Relaxed structures: Pnma Sr3SiO(010) on Fm-3m MgS(100)

1 cell of Sr3SiO(010) on 4 of MgS(100), with [001] along [011]; the film is strained by +3.1% and +2.9% in the plane and −1.5% along its normal. The learned potential PET-MAD placed the film on the substrate, for up to three pairs of terminations. DFT then relaxed up to 6 Å on each side of the interface, with the rest of the substrate held and the rest of the film rigid, and the same atoms of each slab alone.

The interface (28 Mg, 10 O, 28 S, 10 Si and 30 Sr atoms), relaxed in r2SCAN+rVV10:
106
Lattice="7.3259 0 0 0 7.3259 0 0 0 56" pbc="T T F"
S 1.83 1.828 6.822
S 5.493 1.828 6.822
S 1.83 5.491 6.822
S 5.493 5.491 6.822
Mg 3.66 3.662 7.006
Mg 7.323 3.662 7.006
Mg 3.66 7.325 7.006
Mg 7.323 7.325 7.006
Mg 1.831 1.831 9.434
Mg 5.494 1.831 9.434
Mg 1.831 5.494 9.434
Mg 5.494 5.494 9.434
S -0.001 3.66 9.513
S 3.662 3.66 9.513
S -0.001 7.323 9.513
S 3.662 7.323 9.513
Mg 0 0 12.077
Mg 3.663 0 12.077
S 1.831 1.831 12.077
S 5.494 1.831 12.077
Mg 0 3.663 12.077
Mg 3.663 3.663 12.077
S 1.831 5.494 12.077
S 5.494 5.494 12.077
S 0 0 14.667
S 3.663 0 14.667
Mg 1.831 1.831 14.667
Mg 5.494 1.831 14.667
S 0 3.663 14.667
S 3.663 3.663 14.667
Mg 1.831 5.494 14.667
Mg 5.494 5.494 14.667
Mg 0 0 17.257
Mg 3.663 0 17.257
S 1.831 1.831 17.257
S 5.494 1.831 17.257
Mg 0 3.663 17.257
Mg 3.663 3.663 17.257
S 1.831 5.494 17.257
S 5.494 5.494 17.257
S 3.654 3.651 19.848
S 3.67 7.324 19.793
S 7.314 7.309 19.842
Mg 1.808 1.828 19.875
Mg 5.512 1.845 19.895
S 0.002 3.666 19.923
Mg 1.826 5.484 19.857
Mg 5.492 5.464 19.882
Mg 3.7 0.022 22.257
Mg 7.257 7.3 22.336
Mg 3.663 3.601 22.353
S 1.886 5.55 22.444
S 1.857 1.753 22.519
S 5.479 1.801 22.509
S 5.416 5.507 22.584
Mg 7.318 3.678 22.671
O 0.163 3.793 24.592
Sr 1.713 5.347 25.378
Sr 1.106 1.905 25.458
Sr 5.664 4.632 25.698
Sr 4.172 0.449 27.279
Si 3.339 3.469 27.252
Si 7.215 7.071 27.265
Sr 1.838 5.362 29.317
Sr 1.454 1.761 29.374
O 3.639 0.142 29.603
O 7.27 3.749 29.847
Sr 5.637 5.706 29.894
Sr 5.278 2.212 29.959
Sr 3.199 0.02 32.138
Si 7.303 0.267 32.14
Sr 0.422 3.691 32.139
Si 3.655 3.936 32.14
Sr 5.271 2.137 34.315
Sr 5.679 5.8 34.32
O 3.641 0.096 34.614
O 7.304 3.761 34.614
Sr 1.597 1.72 34.91
Sr 2.018 5.379 34.913
Sr 4.081 0.178 37.092
Si 3.627 3.584 37.089
Sr 6.861 3.834 37.091
Si 7.299 7.256 37.089
Sr 1.598 1.723 39.272
Sr 2.016 5.381 39.27
O 3.639 0.098 39.567
O 7.305 3.761 39.567
Sr 5.27 2.139 39.867
Sr 5.681 5.8 39.863
Sr 3.199 0.02 42.043
Si 7.303 0.267 42.044
Sr 0.422 3.691 42.044
Si 3.655 3.936 42.044
Sr 5.252 2.173 44.181
Sr 5.722 5.805 44.18
O 3.723 0.072 44.544
O 7.229 3.747 44.491
Sr 1.545 1.712 44.87
Sr 2.012 5.335 44.885
Si 3.437 3.37 46.947
Si 0.068 7.116 46.901
Sr 4.303 0.262 46.983
Sr 6.473 3.922 47.209
Sr 1.347 1.725 49.024
Sr 1.852 5.24 48.96
O 0.35 3.66 49.169

The strained slab of Pnma Sr3SiO(010) alone (10 O, 10 Si and 30 Sr atoms), relaxed in r2SCAN+rVV10:
50
Lattice="7.3259 0 0 0 7.3259 0 0 0 38.4" pbc="T T F"
O 0.335 3.629 7.105
Sr 1.328 1.691 7.293
Sr 1.87 5.183 7.347
Sr 6.471 3.881 9.084
Sr 4.279 0.214 9.351
Si 3.41 3.353 9.378
Si 0.079 7.086 9.399
Sr 1.53 1.697 11.444
Sr 1.98 5.314 11.426
O 3.711 0.043 11.743
O 7.219 3.714 11.805
Sr 5.242 2.132 12.125
Sr 5.701 5.755 12.124
Si 7.291 0.231 14.249
Sr 0.41 3.655 14.249
Si 3.643 3.9 14.25
Sr 3.187 7.31 14.248
Sr 5.259 2.101 16.424
Sr 5.667 5.764 16.43
O 3.629 0.06 16.724
O 7.292 3.725 16.724
Sr 1.585 1.684 17.02
Sr 2.006 5.343 17.023
Sr 4.069 0.142 19.202
Si 3.615 3.548 19.198
Sr 6.848 3.798 19.201
Si 7.287 7.22 19.199
Sr 1.586 1.687 21.381
Sr 2.004 5.345 21.38
O 3.627 0.062 21.677
O 7.293 3.725 21.677
Sr 5.257 2.103 21.977
Sr 5.669 5.764 21.973
Si 7.291 0.231 24.154
Sr 0.41 3.655 24.154
Si 3.643 3.9 24.154
Sr 3.187 7.31 24.153
Sr 5.24 2.137 26.291
Sr 5.71 5.769 26.29
O 7.217 3.711 26.601
O 3.711 0.036 26.653
Sr 1.532 1.676 26.98
Sr 1.999 5.299 26.995
Si 0.055 7.08 29.011
Sr 4.291 0.226 29.093
Si 3.425 3.334 29.057
Sr 6.461 3.886 29.319
Sr 1.334 1.689 31.134
Sr 1.84 5.204 31.07
O 0.338 3.624 31.279
